Relaxed surfaces of NdNiSn2 (Cmcm)

Miller indices refer to the conventional cell with roughly a = 4.5 Å, b = 17.8 Å, c = 4.5 Å. A slab's termination, or an adsorbate's site, needn't be the most stable one. Unless it was free, the lattice is the bulk crystal's, which may come from another functional.

A (131) slab (6 Nd, 6 Ni and 12 Sn atoms), relaxed in RPBE:
24
Lattice="6.4324 0 0 -1.6987 10.4274 0 0 0 22.9024" pbc="T T F"
Ni 2.298 0.298 8.286
Sn 2.583 2.783 8.318
Sn 0.37 4.656 8.418
Sn -1.032 8.76 8.441
Sn 2.364 8.858 8.456
Nd 5.698 1.438 8.66
Nd 3.797 5.852 9.011
Ni 0.73 6.977 9.368
Ni 3.875 9.33 10.716
Nd 2.391 0.082 11.048
Sn 3.762 3.275 11.05
Sn -0.89 7.442 11.414
Sn 2.227 7.448 11.488
Sn 5.706 1.187 11.852
Nd 0.644 4.38 11.854
Ni 3.894 5.56 12.186
Ni 0.606 7.912 13.534
Nd 3.972 9.038 13.891
Nd 3.769 3.025 14.242
Sn 5.405 6.032 14.446
Sn 2.368 6.13 14.461
Sn 0.966 10.234 14.485
Sn 0.452 1.679 14.584
Ni 0.737 4.165 14.616

A (131) slab with H added as an adsorbate (1 H, 6 Nd, 6 Ni and 12 Sn atoms), relaxed in RPBE with the first 14 atoms held:
25
Lattice="6.4324 0 0 -1.6987 10.4274 0 0 0 22.9024" pbc="T T F"
Ni 2.298 0.298 7.036
Sn 2.583 2.783 7.068
Sn 0.37 4.656 7.168
Sn -1.032 8.76 7.191
Sn 2.364 8.858 7.206
Nd 5.698 1.438 7.41
Nd 3.797 5.852 7.761
Ni 0.73 6.977 8.118
Ni 3.875 9.33 9.466
Nd 2.391 0.082 9.798
Sn 3.762 3.275 9.8
Sn -0.89 7.442 10.164
Sn 2.227 7.448 10.238
Nd 0.644 4.38 10.604
Sn 5.686 1.185 10.594
Ni 3.908 5.553 10.978
Ni 0.577 7.962 12.261
Nd 3.996 9.037 12.655
Nd 3.751 3.041 13.056
Sn -0.915 5.983 13.236
Sn 2.384 6.213 13.176
Sn 0.951 10.268 13.236
Sn 0.41 1.691 13.345
Ni 0.953 4.143 13.577
H 2.042 3.633 14.564

A (131) slab with H added as an adsorbate (1 H, 6 Nd, 6 Ni and 12 Sn atoms), relaxed in RPBE with the first 14 atoms held:
25
Lattice="6.4324 0 0 -1.6987 10.4274 0 0 0 22.9024" pbc="T T F"
Ni 2.298 0.298 7.036
Sn 2.583 2.783 7.068
Sn 0.37 4.656 7.168
Sn -1.032 8.76 7.191
Sn 2.364 8.858 7.206
Nd 5.698 1.438 7.41
Nd 3.797 5.852 7.761
Ni 0.73 6.977 8.118
Ni 3.875 9.33 9.466
Nd 2.391 0.082 9.798
Sn 3.762 3.275 9.8
Sn -0.89 7.442 10.164
Sn 2.227 7.448 10.238
Nd 0.644 4.38 10.604
Sn 5.718 1.188 10.598
Ni 3.885 5.574 10.947
Ni 0.706 7.886 12.371
Nd 3.933 9.016 12.627
Nd 3.832 2.918 13.006
Sn 2.396 5.844 13.184
Sn 0.945 10.286 13.196
Sn 5.39 6.075 13.261
Sn 0.419 1.631 13.392
Ni 0.554 4.111 13.376
H 1.893 7.819 13.478

A (131) slab with CH3 added as an adsorbate (1 C, 3 H, 6 Nd, 6 Ni and 12 Sn atoms), relaxed in RPBE with the first 14 atoms held:
28
Lattice="6.4324 0 0 -1.6987 10.4274 0 0 0 22.9024" pbc="T T F"
Ni 2.298 0.298 7.036
Sn 2.583 2.783 7.068
Sn 0.37 4.656 7.168
Sn -1.032 8.76 7.191
Sn 2.364 8.858 7.206
Nd 5.698 1.438 7.41
Nd 3.797 5.852 7.761
Ni 0.73 6.977 8.118
Ni 3.875 9.33 9.466
Nd 2.391 0.082 9.798
Sn 3.762 3.275 9.8
Sn -0.89 7.442 10.164
Sn 2.227 7.448 10.238
Nd 0.644 4.38 10.604
Sn 5.685 1.186 10.576
Ni 3.927 5.545 10.997
Ni 0.554 7.949 12.254
Nd 4.001 9.042 12.649
Nd 3.687 3.046 13.125
Sn 2.382 6.241 13.129
Sn 0.413 1.737 13.234
Sn 0.915 10.242 13.231
Sn -0.879 5.939 13.252
Ni 1.076 4.142 13.743
C 2.276 3.654 15.346
H 2.477 2.586 15.571
H 3.201 4.233 15.551
H 1.559 3.986 16.114

A (131) slab with CH3 added as an adsorbate (1 C, 3 H, 6 Nd, 6 Ni and 12 Sn atoms), relaxed in RPBE with the first 14 atoms held:
28
Lattice="6.4324 0 0 -1.6987 10.4274 0 0 0 22.9024" pbc="T T F"
Ni 2.298 0.298 7.036
Sn 2.583 2.783 7.068
Sn 0.37 4.656 7.168
Sn -1.032 8.76 7.191
Sn 2.364 8.858 7.206
Nd 5.698 1.438 7.41
Nd 3.797 5.852 7.761
Ni 0.73 6.977 8.118
Ni 3.875 9.33 9.466
Nd 2.391 0.082 9.798
Sn 3.762 3.275 9.8
Sn -0.89 7.442 10.164
Sn 2.227 7.448 10.238
Nd 0.644 4.38 10.604
Sn 5.768 1.225 10.568
Ni 3.884 5.562 10.941
Ni 0.598 7.913 12.262
Nd 3.925 9.051 12.577
Nd 3.711 3.073 12.969
Sn 5.393 6.064 13.187
Sn 2.34 6.156 13.21
Sn 0.298 1.701 13.357
Ni 0.712 4.176 13.35
Sn 0.847 10.188 13.438
C 0.816 9.933 15.677
H 1.539 9.149 15.938
H -0.184 9.623 16.002
H 2.793 0.445 16.17
